Relaxed structures from a DFT study of the gas-phase oxidative addition IrCp(CO) + Si2H6 → Ir(SiH3)2Cp(CO)

They can include metastable forms and fragments. Learned potentials proposed many of the starting structures.

A free molecule (6 C, 11 H, 1 Ir, 1 O and 2 Si atoms, singlet), relaxed in ωB97X-D3(BJ):
21
pbc="F F F"
Ir -0.072 -0.443 0.002
C 0.963 0.528 1.768
H 2.037 0.708 1.791
C -0.027 1.413 1.22
H 0.161 2.393 0.785
C -1.315 0.81 1.426
H -2.273 1.238 1.135
C -1.116 -0.45 2.05
H -1.897 -1.155 2.331
C 0.296 -0.626 2.262
H 0.77 -1.486 2.734
C -0.155 -2.105 -0.801
O -0.198 -3.131 -1.315
Si -1.201 0.353 -1.902
H -2.621 0.677 -1.569
H -1.243 -0.608 -3.038
H -0.607 1.616 -2.434
Si 1.781 -0.022 -1.379
H 2.198 1.404 -1.245
H 1.554 -0.27 -2.831
H 2.965 -0.846 -0.993

The products' complex (6 C, 11 H, 1 Ir, 1 O and 2 Si atoms, triplet), relaxed in ωB97X-D3(BJ):
21
pbc="F F F"
Ir -0.365 0.299 0.218
C 1.847 -0.026 -0.305
H 2.185 -0.991 -0.679
C 1.782 0.371 1.057
H 2.083 -0.229 1.915
C 1.278 1.717 1.103
H 1.127 2.31 2.005
C 1.056 2.153 -0.231
H 0.649 3.118 -0.53
C 1.345 1.062 -1.102
H 1.267 1.071 -2.188
C -2.102 1.282 0.035
O -3.185 1.235 0.465
Si -0.757 -1.802 1.194
H 0.473 -2.643 1.206
H -1.858 -2.654 0.669
H -1.097 -1.469 2.613
Si -1.294 -0.994 -1.526
H -2.747 -1.275 -1.413
H -0.597 -2.301 -1.712
H -1.091 -0.235 -2.796
